Relaxed structures from a DFT study of interstitial H at the coincidence interface of B20 CoSi(001) with O-terminated α-quartz SiO2(0001)

They can include metastable forms and reference structures, such as a clean host or a free molecule. Learned potentials proposed many of the starting structures, and made any amorphous part.

A periodic cell (Co64HSi64), relaxed in r2SCAN:
129
Lattice="0 8.7648 8.7648 8.7648 0 8.7648 8.7648 8.7648 0" pbc="T T T"
Co 0.648 0.626 0.62
Co 5.034 5.012 0.625
Co 3.755 2.822 1.536
Co 8.13 7.197 1.552
Co 1.563 3.734 2.817
Co 5.945 3.733 2.815
Co 5.945 8.116 2.818
Co 10.327 8.117 2.816
Si 5.082 5.878 2.861
Si 9.461 10.261 2.863
Co 2.839 1.544 3.727
Si 3.709 3.686 3.681
Co 2.853 5.914 3.718
Co 7.223 5.924 3.731
Si 8.089 8.07 3.688
Co 7.224 10.309 3.73
Co 5.019 0.637 5
Si 5.892 2.877 5.045
Co 0.65 5.016 5.007
Co 5.033 5.014 5.008
Co 9.415 5.012 5.009
Co 5.034 9.394 5.005
Co 9.415 9.395 5.007
Si 5.9 7.249 5.054
Si 10.282 7.25 5.054
Si 10.281 11.632 5.052
Co 3.753 2.822 5.919
Co 8.141 2.817 5.922
Si 2.891 5.055 5.874
Si 7.271 5.059 5.875
Co 3.752 7.204 5.92
Co 8.137 7.204 5.921
Co 12.52 7.205 5.92
Si 7.271 9.441 5.874
Si 11.647 9.443 5.874
Co 8.139 11.585 5.919
Co 5.947 3.733 7.196
Co 10.335 3.748 7.205
Si 5.079 5.878 7.244
Si 9.462 5.885 7.246
Co 1.565 8.119 7.196
Co 5.947 8.116 7.197
Co 10.329 8.117 7.198
Co 14.715 8.119 7.194
Si 5.083 10.262 7.243
Si 9.461 10.261 7.244
Co 5.946 12.497 7.198
Co 10.33 12.498 7.197
Si 9.46 14.629 7.248
Si 13.834 10.266 7.251
Co 7.227 1.54 8.108
Si 8.085 3.698 8.069
Co 2.838 5.93 8.112
Co 7.223 5.927 8.111
Co 11.608 5.928 8.112
Si 3.719 8.069 8.067
Si 8.091 8.071 8.064
Si 12.473 8.071 8.064
Co 2.849 10.309 8.113
Co 7.225 10.307 8.111
Co 11.605 10.308 8.112
Si 8.092 12.449 8.065
Si 12.473 12.453 8.066
Co 7.222 14.682 8.112
Si 10.291 2.875 9.445
Co 5.032 5.011 9.387
Co 9.416 5.014 9.39
Si 5.899 7.249 9.435
Si 14.655 7.241 9.443
Si 10.283 7.251 9.435
Co 5.035 9.395 9.389
Co 9.416 9.393 9.389
Co 13.799 9.392 9.389
Si 5.901 11.631 9.435
Si 10.283 11.632 9.436
Si 14.666 11.631 9.434
Co 9.415 13.774 9.393
Si 10.278 16.009 9.443
Co 8.14 2.821 10.301
Si 7.27 5.059 10.256
Si 11.654 5.058 10.254
Co 3.754 7.203 10.301
Co 8.138 7.202 10.301
Co 12.518 7.204 10.302
Si 2.889 9.44 10.256
Si 7.27 9.44 10.253
Si 11.654 9.441 10.256
Si 16.031 9.447 10.267
Co 8.137 11.586 10.3
Co 12.521 11.584 10.303
Si 7.27 13.818 10.259
Si 11.653 13.822 10.257
Si 9.461 5.876 11.623
Co 5.943 8.117 11.578
Co 10.328 8.117 11.584
Si 5.076 10.262 11.621
Si 9.463 10.264 11.616
Si 13.844 10.262 11.627
Co 10.329 12.498 11.582
Co 14.713 12.5 11.579
Si 9.463 14.641 11.631
Si 13.844 14.643 11.625
Si 8.088 8.072 12.432
Si 12.477 8.07 12.444
Si 8.092 12.453 12.447
Si 12.475 12.453 12.447
Si 16.856 12.453 12.446
Si 12.469 16.834 12.444
Co 7.224 5.929 12.498
Co 7.223 10.31 12.486
Co 11.602 10.308 12.498
Co 11.606 14.69 12.494
Si 10.309 7.222 13.791
Co 9.413 9.393 13.77
Si 10.287 11.64 13.822
Si 14.665 11.632 13.817
Co 13.799 13.778 13.771
Si 14.657 16.018 13.812
Si 11.668 9.444 14.64
Si 7.198 9.488 14.621
Si 11.656 13.828 14.637
Si 16.033 13.813 14.637
Co 8.139 7.202 14.687
Co 12.522 11.589 14.685
H 8.977 8.556 15.124
Si 13.844 14.643 16.008
Si 9.479 10.335 16.056
Si 12.479 12.456 16.83
Si 16.809 16.817 16.902

A periodic cell (Co64HSi64), relaxed in r2SCAN:
129
Lattice="0 8.7648 8.7648 8.7648 0 8.7648 8.7648 8.7648 0" pbc="T T T"
Co 0.643 0.646 0.591
Co 5.027 5.033 0.593
Co 3.75 2.848 1.507
Co 8.123 7.222 1.508
Co 1.558 3.756 2.788
Co 5.939 3.754 2.785
Si 5.072 5.899 2.83
Co 5.938 8.136 2.784
Co 10.325 8.14 2.78
Si 9.459 10.286 2.838
Co 2.843 1.569 3.711
Si 3.703 3.713 3.654
Co 2.836 5.944 3.695
Co 7.218 5.944 3.696
Si 8.085 8.091 3.651
Co 7.219 10.328 3.696
Co 5.028 0.65 4.978
Si 5.892 2.888 5.021
Co 0.644 5.033 4.976
Co 5.028 5.033 4.975
Co 9.41 5.032 4.977
Si 5.897 7.269 5.016
Si 10.277 7.27 5.022
Co 5.03 9.414 4.973
Co 9.411 9.414 4.975
Si 10.275 11.654 5.026
Si 2.881 5.078 5.842
Si 7.264 5.08 5.841
Si 7.269 9.462 5.839
Si 11.648 9.46 5.848
Co 3.75 2.842 5.891
Co 8.12 2.852 5.877
Co 3.749 7.221 5.881
Co 8.134 7.222 5.887
Co 12.513 7.222 5.889
Co 8.131 11.605 5.888
Co 5.94 3.752 7.167
Co 10.323 3.75 7.167
Si 5.081 5.889 7.204
Si 9.457 5.899 7.212
Co 1.561 8.138 7.165
Co 5.954 8.129 7.16
Co 10.323 8.136 7.167
Co 14.703 8.136 7.165
Si 5.081 10.277 7.207
Si 9.456 10.28 7.213
Si 13.838 10.282 7.214
Co 5.939 12.517 7.166
Co 10.323 12.518 7.168
Si 9.45 14.656 7.216
Si 8.082 3.711 8.033
Si 3.776 8.043 8.016
Si 8.091 8.088 8.033
Si 12.467 8.09 8.034
Si 8.082 12.468 8.032
Si 12.467 12.471 8.034
Co 7.221 1.562 8.08
Co 2.832 5.949 8.082
Co 7.221 5.944 8.079
Co 11.599 5.945 8.079
Co 2.834 10.329 8.082
Co 7.218 10.325 8.08
Co 11.601 10.327 8.08
Co 7.216 14.706 8.08
H 1.996 8.975 8.518
Si 10.277 2.902 9.407
Co 5.027 5.033 9.355
Co 9.408 5.033 9.357
Si 5.904 7.265 9.41
Si 10.277 7.27 9.404
Si 14.655 7.269 9.403
Co 5.023 9.412 9.354
Co 9.409 9.413 9.358
Co 13.791 9.415 9.356
Si 10.276 11.646 9.405
Si 5.894 11.652 9.402
Si 14.659 11.652 9.403
Co 9.403 13.783 9.365
Si 10.259 15.961 9.451
Si 7.265 5.078 10.225
Si 11.646 5.081 10.225
Si 7.265 9.46 10.224
Si 11.647 9.46 10.224
Si 16.018 9.462 10.227
Si 7.259 13.84 10.225
Si 11.653 13.832 10.229
Co 8.135 2.836 10.271
Co 3.746 7.226 10.268
Co 8.132 7.223 10.272
Co 12.513 7.223 10.27
Si 2.929 9.478 10.297
Co 8.13 11.603 10.272
Co 12.515 11.604 10.27
Co 5.938 8.138 11.549
Co 10.322 8.137 11.548
Co 10.322 12.516 11.55
Co 14.706 12.519 11.547
Si 9.454 5.899 11.595
Si 5.083 10.289 11.602
Si 9.455 10.28 11.595
Si 13.838 10.282 11.595
Si 9.447 14.656 11.605
Si 13.837 14.664 11.594
Si 8.084 8.09 12.416
Si 12.468 8.091 12.412
Si 8.084 12.473 12.413
Si 12.468 12.471 12.416
Si 16.849 12.473 12.416
Si 12.472 16.848 12.426
Co 7.217 5.946 12.463
Co 7.22 10.326 12.462
Co 11.6 10.329 12.46
Co 11.598 14.71 12.46
Co 9.41 9.414 13.743
Co 13.79 13.796 13.739
Si 10.275 7.266 13.776
Si 10.276 11.654 13.783
Si 14.659 11.652 13.785
Si 14.659 16.033 13.787
Si 7.261 9.46 14.604
Si 11.65 9.459 14.592
Si 11.646 13.842 14.606
Si 16.028 13.842 14.606
Co 8.136 7.222 14.657
Co 12.514 11.601 14.658
Si 9.428 10.308 15.95
Si 13.838 14.663 15.976
Si 12.47 12.483 16.797
Si 16.834 16.851 16.799

A periodic cell (Co64HSi64), relaxed in r2SCAN:
129
Lattice="0 8.7648 8.7648 8.7648 0 8.7648 8.7648 8.7648 0" pbc="T T T"
Co 0.674 0.582 0.684
Co 5.057 4.981 0.69
H 2.986 3.584 0.791
Co 3.813 2.755 1.624
Co 8.168 7.166 1.595
Co 1.587 3.688 2.867
Co 5.979 3.696 2.876
Si 5.117 5.844 2.922
Co 5.978 8.079 2.877
Co 10.357 8.079 2.872
Si 9.489 10.221 2.926
Si 3.737 3.652 3.748
Si 8.122 8.031 3.742
Co 2.873 1.502 3.789
Co 2.874 5.895 3.796
Co 7.257 5.888 3.788
Co 7.254 10.266 3.787
Co 5.066 0.588 5.07
Si 5.932 2.83 5.111
Co 0.68 4.975 5.068
Co 5.062 4.976 5.064
Co 9.446 4.974 5.065
Si 5.932 7.211 5.112
Si 10.312 7.212 5.11
Co 5.067 9.356 5.063
Co 9.445 9.355 5.067
Si 10.311 11.594 5.109
Si 2.919 5.02 5.937
Si 7.3 5.022 5.931
Si 7.302 9.401 5.932
Si 11.683 9.403 5.931
Co 3.786 2.782 5.976
Co 8.167 2.783 5.977
Co 3.786 7.165 5.977
Co 8.17 7.163 5.98
Co 12.55 7.166 5.976
Co 8.168 11.547 5.978
Co 5.987 12.459 7.248
Co 5.972 3.698 7.253
Co 10.357 3.687 7.253
Si 5.109 5.843 7.303
Si 9.496 5.838 7.305
Co 1.594 8.075 7.254
Co 5.979 8.076 7.255
Co 10.359 8.078 7.256
Co 14.744 8.08 7.255
Si 5.112 10.217 7.299
Si 9.493 10.224 7.3
Si 13.875 10.226 7.302
Co 10.359 12.46 7.255
Si 9.493 14.605 7.303
Si 8.107 3.66 8.116
Si 3.739 8.034 8.121
Si 8.121 8.033 8.121
Si 12.505 8.039 8.118
Si 8.127 12.414 8.123
Si 12.502 12.416 8.122
Co 7.255 1.506 8.169
Co 2.873 5.888 8.168
Co 7.255 5.887 8.169
Co 11.646 5.89 8.166
Co 2.88 10.276 8.161
Co 7.254 10.271 8.167
Co 11.636 10.272 8.167
Co 7.258 14.653 8.168
Co 5.061 4.976 9.446
Co 5.066 9.354 9.447
Co 9.443 9.361 9.445
Co 13.829 9.359 9.443
Co 9.445 13.739 9.447
Si 10.191 2.774 9.463
Co 9.443 4.977 9.456
Si 5.93 7.212 9.492
Si 10.306 7.226 9.483
Si 14.7 7.215 9.493
Si 5.938 11.595 9.491
Si 10.312 11.595 9.492
Si 14.688 11.595 9.49
Si 10.313 15.971 9.493
Si 7.295 5.025 10.315
Si 2.917 9.395 10.312
Si 7.301 9.402 10.313
Si 11.681 9.411 10.312
Si 16.057 9.397 10.314
Si 7.299 13.787 10.314
Si 11.682 13.786 10.312
Co 8.136 2.779 10.371
Si 11.653 5.142 10.369
Co 3.786 7.167 10.36
Co 8.167 7.167 10.36
Co 12.561 7.197 10.364
Co 8.166 11.548 10.361
Co 12.549 11.549 10.359
Co 5.981 8.073 11.64
Co 10.359 8.079 11.636
Co 10.357 12.462 11.635
Co 14.739 12.465 11.639
Si 9.479 5.841 11.694
Si 5.13 10.203 11.705
Si 9.492 10.223 11.682
Si 13.874 10.225 11.683
Si 9.49 14.605 11.684
Si 13.872 14.606 11.685
Si 8.123 8.031 12.505
Si 12.504 8.041 12.51
Co 11.633 10.268 12.548
Si 8.122 12.415 12.505
Si 12.503 12.417 12.497
Si 16.883 12.415 12.509
Co 11.635 14.655 12.546
Si 12.504 16.797 12.506
Co 7.253 5.888 12.554
Co 7.261 10.268 12.555
Co 9.446 9.354 13.827
Co 13.827 13.739 13.829
Si 10.31 7.211 13.877
Si 10.308 11.593 13.869
Si 14.701 11.594 13.866
Si 14.695 15.975 13.877
Co 8.168 7.165 14.743
Si 7.302 9.403 14.698
Si 11.683 9.398 14.693
Co 12.554 11.536 14.71
Si 11.673 13.792 14.681
Si 16.067 13.788 14.696
Si 9.492 10.213 16.053
Si 13.885 14.619 16.066
Si 12.56 12.445 16.763
Si 16.887 16.795 16.884

A periodic cell (Co81HO84Si116), relaxed in r2SCAN with the first 53 atoms held:
282
Lattice="8.7644 0 0 -4.3822 17.5288 0 0.4487 0.4788 22.386" pbc="T T T"
Si 4.961 2.106 0.055
Si 5.24 7.024 0.192
Co 1.742 8.999 0.379
Si 0.798 11.449 0.407
Si 0.875 2.585 0.453
Si -3.545 15.672 0.505
Si 0.904 15.664 0.513
Co 1.72 0.313 0.612
Co 6.08 4.742 0.554
Co 1.71 4.808 0.555
Si 0.775 6.864 0.585
Co 6.117 9.206 0.722
Co 1.696 13.531 0.729
Co 6.09 0.322 0.773
Co -2.66 13.545 0.801
Si -0.496 4.602 1.247
Si 8.269 0.207 1.279
Si -0.508 8.976 1.32
Si 3.877 13.313 1.329
Si 3.868 0.141 1.441
Co 3.057 2.437 1.383
Si 3.843 4.599 1.356
Co -1.408 6.84 1.446
Co 3.075 6.915 1.446
Si 3.875 9.056 1.356
Co -1.292 11.284 1.366
Si -0.504 13.457 1.439
Co 7.423 2.461 1.516
Co 2.893 11.208 1.535
Co -1.381 15.606 1.588
Co 3.031 15.618 1.562
Si 5.923 9.866 20.24
Si 1.779 1.91 20.289
Si 1.935 6.838 20.293
Si 1.665 12.05 20.29
Si -2.712 14.77 20.303
Si 1.408 17.558 20.334
Si 5.902 5.007 20.362
O 5.599 11.293 20.96
O 2.257 5.487 21.055
O 2.32 0.68 21.152
O 5.605 1.396 21.216
O 0.958 2.953 21.24
O -2.026 13.551 21.185
O 5.63 6.295 21.336
O 5.339 15.816 21.296
O 1.158 16.252 21.252
O 1.503 8 21.426
O 6.083 8.739 21.401
O 1.635 10.843 21.438
O 1.351 13.187 21.415
O 6.093 3.86 21.544
Si -2.283 12.115 22.076
Co 0.836 1.568 2.686
Co 5.19 1.592 2.736
Si 1.706 3.8 2.69
Si 6.035 3.795 2.654
Co 0.837 5.945 2.71
Co 5.182 5.955 2.685
Si 1.687 8.201 2.694
Si 6.039 8.175 2.731
Co 0.754 10.287 2.698
Co 5.195 10.339 2.795
Si -2.735 12.513 2.779
Si 1.661 12.566 2.795
Co 0.805 14.726 2.841
Co 5.153 14.711 2.783
Si -2.722 16.946 2.783
Si 1.687 16.943 2.813
Si -1.332 5.953 3.525
Si 3.063 5.979 3.542
Si -1.356 10.357 3.549
Si 3.052 1.591 3.558
Si 7.441 1.593 3.57
Co -0.407 3.729 3.595
Co 3.933 3.717 3.603
Co -0.445 8.1 3.621
Co 3.937 8.121 3.641
Si 3.041 10.357 3.589
Si -1.35 14.735 3.644
Si 3.041 14.733 3.634
Co -0.459 12.482 3.675
Co 3.911 12.48 3.689
Co -0.449 16.877 3.7
Co 3.943 16.889 3.675
Co 1.739 0.281 4.935
Co 6.13 0.268 4.944
Si 5.257 2.404 4.941
Co 1.755 4.638 4.873
Co 6.127 4.63 4.857
Si 0.879 6.782 4.927
Si 5.251 6.767 4.92
Co 1.729 9.035 4.89
Co 6.097 9.027 4.904
Co -2.659 13.411 4.946
Si 0.873 2.405 4.951
Si 0.855 11.167 4.973
Si 5.238 11.173 4.999
Co 1.73 13.403 4.975
Si -3.534 15.566 5.007
Si 0.867 15.566 5.033
Si -0.5 4.598 5.726
Si 3.887 4.582 5.736
Si -0.531 8.984 5.746
Si 3.858 0.221 5.838
Si 8.246 0.218 5.821
Co 3.014 2.433 5.833
Co 7.398 2.46 5.803
Co -1.379 6.819 5.765
Co 3.014 6.831 5.802
Si 3.861 8.979 5.778
Si -0.507 13.373 5.811
Si 3.863 13.356 5.825
Co -1.382 11.223 5.854
Co 2.967 11.223 5.869
Co -1.39 15.643 5.857
Co 2.997 15.622 5.873
Co 0.776 1.544 7.102
Co 5.201 1.525 7.069
Si 1.696 3.742 7.118
Co 0.836 5.905 7.063
Co 5.205 5.905 7.06
Si 1.696 8.131 7.141
Si 6.054 8.144 7.096
Co 0.817 10.246 7.076
Co 5.148 10.285 7.126
Co 0.833 14.694 7.144
Co 5.158 14.715 7.142
Si 6.093 3.729 7.168
Si -2.731 12.538 7.19
Si -2.716 16.934 7.221
Si 1.671 16.96 7.292
Si 1.645 12.496 7.367
Co 3.948 3.741 7.917
Si 3.055 5.946 7.928
Si -1.295 5.987 7.916
Co -0.452 8.086 7.93
Si -1.362 14.679 7.857
Si 2.986 14.681 7.944
Si 7.398 1.542 7.988
Co -0.414 3.773 7.951
Si 2.976 10.3 7.975
Si -1.234 10.426 8.042
Co 3.907 12.465 8.017
Co -0.548 12.595 8.033
Si 3.156 1.6 8.07
Co 3.902 8.073 8.055
Co 3.89 16.919 8.083
Co -0.458 16.86 8.193
Co 1.689 0.376 9.233
Co 6.184 4.713 9.2
Co 6.141 9.046 9.165
Co 1.722 4.647 9.254
Si 5.321 6.79 9.32
Co -2.754 13.382 9.326
Si 0.838 6.791 9.407
Co 1.773 8.888 9.418
Si 5.237 11.11 9.45
Co 1.709 15.968 9.405
Si 0.795 2.446 9.51
Co 0.65 11.1 9.494
Co 5.485 0.833 9.588
Co 1.967 13.39 9.594
Si -2.613 15.703 9.725
Co 4.005 15.072 9.823
Co 7.221 2.661 9.864
Si 4.053 4.671 9.919
Co -0.481 14.701 9.873
Si -0.505 9.116 9.973
Co 2.958 11.061 10.05
Co 3.089 2.523 10.106
Co -1.306 6.989 10.128
Si -0.484 4.727 10.164
Co 2.997 6.674 10.218
Si 4.039 9.018 10.16
Si 3.189 17.524 10.206
Si -0.955 12.517 10.377
H 1.64 12.055 10.525
Si 4.107 12.98 10.538
Si -0.849 17.692 10.475
Si 1.695 14.779 11.272
Si 5.697 2.111 11.383
Si 1.924 5.093 11.406
Si 1.597 9.844 11.426
O 4.082 8.045 11.585
O 3.825 17.685 11.735
O 0.233 4.942 11.885
O 4.263 2.712 12
O 7.167 6.807 11.992
O -1.225 12.124 11.969
O 0.173 14.99 11.954
O -1.111 17.2 12.056
O 0.148 9.927 12.228
O 4.24 12.745 12.17
O 2.547 14.722 12.67
O 6.535 1.877 12.789
O 2.552 4.506 12.787
O 2.498 9.652 12.793
Si -0.652 5.976 12.934
Si -0.458 16.071 13.021
Si 7.885 1.004 13.087
Si 3.66 8.569 13.088
Si -0.535 11.15 13.061
Si 3.664 3.465 13.327
Si 3.657 13.731 13.311
O 0.365 1.936 13.56
O 0.51 6.827 13.667
O 4.891 9.285 13.804
O 0.56 12.022 13.864
O 4.831 14.642 13.892
O 0.654 16.808 13.91
O 7.379 5.003 13.991
O 3.067 7.379 14.004
O -1.435 15.251 14.002
O 4.814 4.274 14.08
O -1.538 10.43 14.074
O 2.925 2.365 14.23
O 3.156 17.534 14.309
O 3.014 12.826 14.473
Si 1.434 2.04 14.787
Si 1.666 7.053 14.769
Si 6.057 9.652 14.847
Si 6.152 4.563 14.942
Si -2.659 14.642 14.864
Si 1.781 17.084 15.031
Si 1.633 12.24 15.056
O -2.385 13.148 15.444
O 1.484 0.613 15.51
O 6.575 8.286 15.544
O 1.861 5.723 15.641
O 6.55 3.214 15.722
O 1.24 8.291 15.711
O 1.972 10.832 15.749
O 1.058 3.211 15.834
O 2.091 15.718 15.825
O 5.648 0.731 16.02
O 5.831 5.764 15.97
O 5.522 10.671 15.979
O 1.044 13.298 16.133
O -2.99 15.569 16.13
Si 1.489 9.584 16.639
Si 5.891 12.117 16.607
Si 1.432 4.547 16.664
Si 6.111 7.198 16.654
Si -3.016 17.071 16.704
Si 6.015 2.114 16.786
Si 1.482 14.668 16.89
O 4.731 7.692 17.332
O 4.539 12.62 17.326
O 0.104 9.984 17.367
O 4.708 2.696 17.524
O 0.102 4.957 17.481
O 4.356 17.239 17.509
O 0.173 15.32 17.556
O -1.706 17.247 17.624
O 2.693 4.364 17.651
O 2.635 9.278 17.723
O -1.667 11.943 17.683
O 7.202 1.856 17.842
O 7.28 7.052 17.762
O 2.624 14.34 17.986
Si 3.823 8.455 18.426
Si -0.63 10.95 18.429
Si 3.788 3.567 18.53
Si -0.533 5.995 18.545
Si 3.786 13.365 18.543
Si -0.667 16.357 18.477
Si 8.17 0.791 18.582
O 0.704 1.546 19.13
O 0.343 17.434 19.128
O 4.733 9.518 19.233
O 0.466 11.835 19.232
O 4.746 4.627 19.325
O 0.654 6.786 19.283
O 4.904 14.191 19.34
O 3.205 7.393 19.455
O -1.435 10.002 19.463
O 3.052 12.27 19.505
O -1.501 15.435 19.498
O 3.053 2.624 19.58
O 7.303 5.185 19.598
O 2.911 17.576 19.72

A periodic cell (Co81HO84Si116), relaxed in r2SCAN with the first 53 atoms held:
282
Lattice="8.7644 0 0 -4.3822 17.5288 0 0.4487 0.4788 22.386" pbc="T T T"
Si 4.961 2.106 0.055
Si 5.24 7.024 0.192
Co 1.742 8.999 0.379
Si 0.798 11.449 0.407
Si 0.875 2.585 0.453
Si -3.545 15.672 0.505
Si 0.904 15.664 0.513
Co 1.72 0.313 0.612
Co 6.08 4.742 0.554
Co 1.71 4.808 0.555
Si 0.775 6.864 0.585
Co 6.117 9.206 0.722
Co 1.696 13.531 0.729
Co 6.09 0.322 0.773
Co -2.66 13.545 0.801
Si -0.496 4.602 1.247
Si 8.269 0.207 1.279
Si -0.508 8.976 1.32
Si 3.877 13.313 1.329
Si 3.868 0.141 1.441
Co 3.057 2.437 1.383
Si 3.843 4.599 1.356
Co -1.408 6.84 1.446
Co 3.075 6.915 1.446
Si 3.875 9.056 1.356
Co -1.292 11.284 1.366
Si -0.504 13.457 1.439
Co 7.423 2.461 1.516
Co 2.893 11.208 1.535
Co -1.381 15.606 1.588
Co 3.031 15.618 1.562
Si 5.923 9.866 20.24
Si 1.779 1.91 20.289
Si 1.935 6.838 20.293
Si 1.665 12.05 20.29
Si -2.712 14.77 20.303
Si 1.408 17.558 20.334
Si 5.902 5.007 20.362
O 5.599 11.293 20.96
O 2.257 5.487 21.055
O 2.32 0.68 21.152
O 5.605 1.396 21.216
O 0.958 2.953 21.24
O -2.026 13.551 21.185
O 5.63 6.295 21.336
O 5.339 15.816 21.296
O 1.158 16.252 21.252
O 1.503 8 21.426
O 6.083 8.739 21.401
O 1.635 10.843 21.438
O 1.351 13.187 21.415
O 6.093 3.86 21.544
Si -2.283 12.115 22.076
Co 0.833 1.565 2.684
Co 5.189 1.589 2.735
Si 1.703 3.797 2.687
Si 6.032 3.792 2.651
Co 0.832 5.943 2.709
Co 5.179 5.953 2.684
Si 1.685 8.199 2.692
Si 6.035 8.172 2.729
Co 0.752 10.285 2.696
Co 5.192 10.337 2.793
Si -2.738 12.51 2.777
Si 1.657 12.562 2.793
Co 0.803 14.723 2.841
Co 5.15 14.708 2.783
Si -2.725 16.942 2.782
Si 1.685 16.939 2.812
Si -1.338 5.95 3.524
Si 3.059 5.974 3.539
Si -1.361 10.353 3.546
Si 3.048 1.585 3.556
Si 7.438 1.587 3.568
Co -0.411 3.724 3.592
Co 3.93 3.711 3.599
Co -0.45 8.097 3.618
Co 3.933 8.116 3.636
Si 3.038 10.351 3.588
Si -1.354 14.729 3.644
Si 3.038 14.727 3.633
Co -0.463 12.477 3.673
Co 3.909 12.474 3.688
Co -0.452 16.872 3.697
Co 3.94 16.882 3.674
Co 1.732 0.271 4.933
Co 6.128 0.261 4.944
Si 0.865 2.396 4.947
Si 5.252 2.397 4.939
Co 1.75 4.63 4.866
Co 6.12 4.624 4.853
Si 0.869 6.777 4.921
Si 5.243 6.761 4.921
Co 1.723 9.03 4.887
Co 6.094 9.018 4.901
Co -2.664 13.404 4.946
Si 0.849 11.159 4.971
Si 5.234 11.164 4.997
Co 1.728 13.395 4.971
Si -3.541 15.556 5.011
Si 0.861 15.559 5.031
Si -0.512 4.59 5.718
Si 3.884 4.572 5.728
Si -0.54 8.977 5.745
Si 3.852 0.21 5.834
Si 8.239 0.204 5.821
Co 3.007 2.42 5.825
Co 7.391 2.451 5.804
Co -1.391 6.818 5.766
Co 3.001 6.821 5.793
Si 3.86 8.966 5.772
Co -1.389 11.217 5.85
Si 3.859 13.344 5.825
Si -0.515 13.36 5.809
Co 2.961 11.211 5.866
Co -1.396 15.632 5.86
Co 2.991 15.609 5.878
Co 0.815 5.891 7.044
Co 0.764 1.527 7.095
Co 5.198 1.514 7.063
Si 1.685 3.728 7.109
Co 5.186 5.899 7.061
Si 1.689 8.129 7.14
Si 6.038 8.126 7.112
Co 0.802 10.239 7.076
Co 5.154 10.273 7.12
Co 0.816 14.678 7.134
Co 5.144 14.702 7.149
Si 6.089 3.726 7.171
Si -2.737 12.524 7.198
Si -2.727 16.918 7.22
Si 1.667 16.949 7.285
Si 1.642 12.474 7.357
Co 3.944 3.718 7.897
Co -0.423 3.766 7.936
Si 3.032 5.918 7.898
Si 7.445 5.987 7.916
Co -0.455 8.088 7.93
Si 2.952 14.65 7.946
Si -1.375 14.662 7.862
Si 7.396 1.532 7.993
Co 3.885 8.062 8.018
Si 2.991 10.263 7.959
Si -1.263 10.409 8.041
Co 3.9 12.46 8.019
Co -0.548 12.573 8.033
Si 3.147 1.581 8.053
Co 3.881 16.897 8.097
Co -0.459 16.847 8.18
Co 1.684 0.364 9.226
Co 6.166 4.722 9.203
Co 6.127 9.026 9.177
Co 1.681 4.61 9.252
Si 0.815 6.772 9.333
Co -2.758 13.363 9.325
Si 5.251 6.806 9.429
Co 1.772 8.907 9.446
Co 1.684 15.951 9.392
Si 0.78 2.432 9.501
Co 0.671 11.097 9.459
Si 5.181 11.052 9.452
Co 5.497 0.821 9.572
Co 1.905 13.328 9.591
Si -2.659 15.685 9.718
Co 3.972 15.011 9.815
Co 7.197 2.681 9.853
Si 4.02 4.662 9.88
Co -0.493 14.742 9.872
Si -0.513 9.112 10.005
Co 2.904 11.079 9.982
Co 3.095 2.492 10.083
Co 2.965 6.684 10.094
Co -1.317 6.982 10.116
Si -0.49 4.726 10.169
Si 3.169 17.472 10.213
Si 4.006 8.873 10.318
Si -0.866 12.549 10.379
Si -0.843 17.662 10.454
Si 4.064 12.916 10.559
Si 1.676 14.759 11.253
Si 5.7 2.102 11.372
Si 1.927 5.126 11.401
Si 1.516 10.031 11.429
H 2.461 6.678 11.627
O 3.817 17.67 11.729
O 0.254 5.009 11.889
O 4.437 8.649 11.915
O -1.236 12.163 11.95
O 4.26 2.689 11.977
O 7.133 6.793 11.968
O 0.171 14.975 11.972
O -1.093 17.201 12.042
O 0.016 9.902 12.176
O 4.288 12.776 12.191
O 2.579 14.764 12.619
O 2.563 4.478 12.744
O 6.515 1.848 12.785
O 2.36 9.862 12.832
Si -0.689 5.992 12.939
Si -0.698 11.099 13.044
Si -0.48 16.061 13.019
Si 7.868 0.984 13.084
Si 3.656 3.435 13.303
Si 3.57 8.872 13.256
Si 3.613 13.724 13.309
O 0.338 1.925 13.559
O 0.41 6.861 13.728
O 2.941 7.524 13.922
O -1.844 10.37 13.881
O -1.518 15.25 13.943
O 7.338 4.98 13.958
O 0.347 11.869 14.003
O 4.739 14.594 14.026
O 0.61 16.775 13.952
O 4.79 4.237 14.086
O 2.906 2.332 14.193
O 3.133 17.508 14.298
O 4.479 9.552 14.379
O 2.836 12.792 14.355
Si 1.416 2.061 14.775
Si 1.614 7.126 14.767
Si 6.131 4.545 14.935
Si -2.681 14.648 14.89
Si 5.958 9.696 14.974
Si 1.767 17.066 15.04
Si 1.522 12.208 15.061
O 1.449 0.66 15.548
O 6.511 8.26 15.488
O -2.338 13.176 15.492
O 1.887 5.797 15.632
O 6.55 3.203 15.72
O 1.179 8.338 15.741
O 1.07 3.281 15.775
O 1.985 10.866 15.812
O 2.093 15.705 15.834
O 5.648 0.722 16.026
O 5.812 5.746 15.968
O 0.985 13.309 16.124
O -2.951 15.603 16.146
O 5.827 10.682 16.233
Si 1.451 4.6 16.633
Si 6.084 7.191 16.636
Si 1.457 9.618 16.674
Si 5.975 12.206 16.716
Si -3.018 17.099 16.724
Si 6.012 2.109 16.788
Si 1.457 14.662 16.889
O 4.712 7.702 17.326
O 4.55 12.657 17.324
O 0.056 10.064 17.353
O 4.706 2.695 17.523
O 0.117 4.991 17.459
O 0.156 15.341 17.546
O 4.349 17.229 17.526
O 2.704 4.379 17.624
O -1.711 17.285 17.648
O 7.266 7.06 17.737
O 7.198 1.853 17.847
O 2.588 9.273 17.767
O -1.631 12.144 17.85
O 2.589 14.317 17.991
Si 3.808 8.457 18.43
Si 3.783 3.575 18.519
Si -0.538 6.011 18.53
Si -0.646 11.009 18.454
Si 3.775 13.372 18.55
Si -0.675 16.371 18.48
Si 8.165 0.79 18.589
O 0.698 1.547 19.136
O 0.345 17.44 19.131
O 4.725 9.512 19.242
O 0.482 11.842 19.244
O 4.743 4.624 19.328
O 0.646 6.794 19.287
O 4.887 14.206 19.349
O 3.209 7.381 19.458
O -1.445 10.02 19.454
O 3.06 12.267 19.514
O -1.506 15.441 19.497
O 3.04 2.633 19.567
O 7.295 5.195 19.581
O 2.912 17.575 19.73
